Relaxed surfaces of SiHfS (P4/nmm)

Miller indices refer to the conventional cell with roughly a = 3.5 Å, c = 8.1 Å. A slab's termination, or an adsorbate's site, needn't be the most stable one. Unless it was free, the lattice is the bulk crystal's, which may come from another functional.

A (001) slab (4 Hf, 4 S and 4 Si atoms), relaxed in r2SCAN:
12
Lattice="3.5245 0 0 0 3.5245 0 0 0 29.118" pbc="T T F"
S 2.643 2.643 7.426
Hf 0.881 0.881 8.423
Si 2.643 0.881 10.549
Si 0.881 2.643 10.549
Hf 2.643 2.643 12.702
S 0.881 0.881 13.589
S 2.643 2.643 15.529
Hf 0.881 0.881 16.416
Si 2.643 0.881 18.569
Si 0.881 2.643 18.569
Hf 2.643 2.643 20.695
S 0.881 0.881 21.692

A (111) slab (10 Hf, 10 S and 10 Si atoms), relaxed in r2SCAN:
30
Lattice="4.9844 0 0 2.4922 8.4121 0 0 0 25.6289" pbc="T T F"
S 2.492 2.488 7.626
Hf 4.984 1.718 7.83
Si 3.749 7.69 7.994
Si 6.22 7.69 7.994
S 4.984 4.411 8.257
Hf 2.492 5.203 8.647
Hf 2.492 0.973 9.921
S 4.984 1.818 10.256
Si 3.74 6.953 10.379
Si 6.229 6.953 10.379
S 2.492 3.673 10.704
Hf 4.984 4.503 10.951
Hf 4.984 0.199 12.295
S 2.492 1.066 12.527
Si 3.741 6.197 12.814
Si 6.228 6.197 12.814
S 4.984 2.916 13.101
Hf 2.492 3.783 13.334
Hf 4.984 7.891 14.677
S 4.984 0.309 14.925
Si 3.74 5.441 15.25
Si 6.229 5.441 15.25
S 2.492 2.164 15.373
Hf 4.984 3.009 15.708
Hf 2.492 7.191 16.982
S 4.984 7.983 17.372
Si 3.749 4.704 17.635
Si 6.22 4.704 17.635
Hf 2.492 2.264 17.799
S 4.984 1.494 18.003

A (101) slab (10 Hf, 10 S and 10 Si atoms), relaxed in r2SCAN:
30
Lattice="3.5245 0 0 0 8.7735 0 0 0 30.308" pbc="T T F"
S 2.643 1.794 7.479
Si 2.643 6.842 7.76
Hf 0.881 0.313 8.672
Hf 2.643 4.238 8.74
Si 0.881 6.323 9.361
S 0.881 2.793 9.956
S 2.643 0.304 10.67
Si 2.643 5.592 11.104
Hf 2.643 2.901 11.89
Hf 0.881 7.57 11.947
Si 0.881 4.899 12.711
S 0.881 1.372 13.129
S 2.643 7.67 13.941
Si 2.643 4.169 14.358
Hf 2.643 1.48 15.113
Hf 0.881 6.156 15.195
Si 0.881 3.467 15.95
S 0.881 8.74 16.367
S 2.643 6.264 17.179
Si 2.643 2.736 17.597
Hf 2.643 0.066 18.361
Hf 0.881 4.735 18.418
Si 0.881 2.044 19.204
S 0.881 7.332 19.638
S 2.643 4.843 20.352
Si 2.643 1.313 20.947
Hf 0.881 3.398 21.568
Hf 2.643 7.323 21.636
Si 0.881 0.794 22.548
S 0.881 5.841 22.829

A (212) slab (14 Hf, 14 S and 14 Si atoms), relaxed in r2SCAN:
42
Lattice="7.8811 0 0 1.5762 8.6307 0 0 0 25.2501" pbc="T T F"
S 8.341 7.08 7.475
Si 7.589 2.016 7.775
Hf 2.618 8.142 8.227
Si 1.972 2.144 8.596
Hf 8.403 4.543 8.639
S 5.1 7.701 8.817
S 2.841 5.543 8.923
Si 4.319 2.456 9.211
Hf 5.881 0.144 9.34
Si 6.693 2.765 9.946
Hf 5.078 5.065 10.056
S 7.47 6.148 10.402
S 1.914 8.26 10.535
Si 1.179 3.01 10.786
Hf 2.777 0.703 10.861
Si 3.554 3.291 11.498
Hf 1.97 5.621 11.468
S 5.141 0.186 11.864
S 4.331 6.732 11.888
Si 5.896 3.595 12.244
Hf 7.467 1.332 12.342
Hf 6.719 6.153 12.908
Si 8.29 3.89 13.006
S 1.974 0.752 13.362
S 9.045 7.298 13.386
Hf 4.335 1.864 13.782
Si 2.751 4.194 13.752
Hf 3.528 6.781 14.389
Si 5.126 4.475 14.464
S 5.967 7.855 14.715
S 6.716 1.336 14.848
Hf 1.227 2.42 15.194
Si 7.493 4.719 15.304
Hf 8.305 7.34 15.911
Si 1.986 5.029 16.039
S 3.464 1.942 16.327
S 2.781 8.414 16.433
Hf 5.783 2.942 16.611
Si 4.333 5.34 16.654
Hf 5.263 7.973 17.023
Si 6.597 5.468 17.475
S 5.845 0.404 17.775

A (201) slab (12 Hf, 12 S and 12 Si atoms), relaxed in r2SCAN:
36
Lattice="3.5245 0 0 0 16.4508 0 0 0 25.3281" pbc="T T F"
Si 2.643 16.188 7.653
S 2.643 11.291 8.06
S 0.881 4.414 8.329
Hf 0.881 1.816 8.379
Si 2.643 7.774 8.949
Hf 2.643 13.694 9.03
Si 0.881 15.808 9.337
Hf 0.881 9.993 9.515
S 2.643 2.279 10.092
Hf 2.643 5.135 10.118
S 0.881 12.561 10.488
Si 0.881 7.362 10.563
Si 2.643 15.451 11.197
S 2.643 10.312 11.487
Hf 0.881 1.09 11.637
S 0.881 3.976 11.849
Si 2.643 6.947 12.393
Hf 2.643 12.997 12.396
Hf 0.881 9.037 12.932
Si 0.881 15.086 12.935
S 2.643 1.606 13.479
Hf 2.643 4.493 13.691
S 0.881 11.721 13.841
Si 0.881 6.582 14.131
S 2.643 9.472 14.84
Si 2.643 14.671 14.765
Hf 0.881 0.447 15.21
S 0.881 3.304 15.236
Hf 2.643 12.04 15.813
Si 2.643 6.225 15.991
Hf 0.881 8.339 16.298
Si 0.881 14.259 16.379
Hf 2.643 3.767 16.949
S 2.643 1.169 16.999
S 0.881 10.742 17.268
Si 0.881 5.845 17.675

A (313) slab (20 Hf, 20 S and 20 Si atoms), relaxed in r2SCAN:
60
Lattice="8.7735 0 0 -1.4159 11.0552 0 0 0 26.0396" pbc="T T F"
S 0.342 9.644 7.502
Si 5.437 9.812 7.787
Hf 0.304 0.402 8.488
S 0.336 6.225 8.488
Hf 2.811 10 8.721
Si 5.421 6.322 8.783
Si 6.31 0.801 8.925
Hf 7.648 8.227 9.176
S 2.816 0.995 9.273
S 0.297 2.828 9.409
Hf 2.801 6.613 9.714
Si 5.59 2.936 9.827
Si 4.888 8.47 9.806
Hf 7.593 4.91 10.161
S 1.371 8.636 10.366
Hf 2.87 3.113 10.692
S -1.11 10.452 10.685
Si 4.862 5.115 10.825
Si 4.183 10.651 10.973
Hf 7.596 1.543 11.293
S 1.378 5.219 11.334
S 7.654 7.143 11.578
Hf 1.473 10.871 11.693
Si 4.906 1.761 11.95
Si 4.16 7.262 11.98
Hf 6.121 9.184 12.328
S 1.374 1.851 12.375
S 7.674 3.823 12.587
Hf 1.483 7.494 12.743
Si 4.177 3.905 12.997
Si 3.459 9.433 13.043
Hf 6.153 5.844 13.297
S -0.039 9.515 13.453
S 7.678 0.432 13.664
Hf 1.515 4.154 13.712
Si 4.146 0.522 14.09
Si 3.475 6.076 14.06
Hf 6.163 2.467 14.346
S -0.018 6.196 14.462
Hf 1.456 0.74 14.746
S 6.258 8.119 14.705
Si 3.452 2.687 15.067
Si 2.774 8.223 15.215
Hf 4.765 10.225 15.348
S -0.028 2.887 15.355
S 6.265 4.702 15.674
Hf 0.043 8.428 15.878
Si 2.748 4.868 16.234
Si 2.046 10.403 16.212
Hf 4.835 6.725 16.326
S 7.339 10.51 16.631
S 6.236 1.288 16.767
Hf -0.013 5.112 16.863
Si 2.742 1.482 17.115
Hf 4.824 3.338 17.319
Si 2.215 7.016 17.256
Hf -0.026 1.881 17.552
S 7.3 7.113 17.552
Si 2.199 3.526 18.253
S 7.293 3.695 18.538
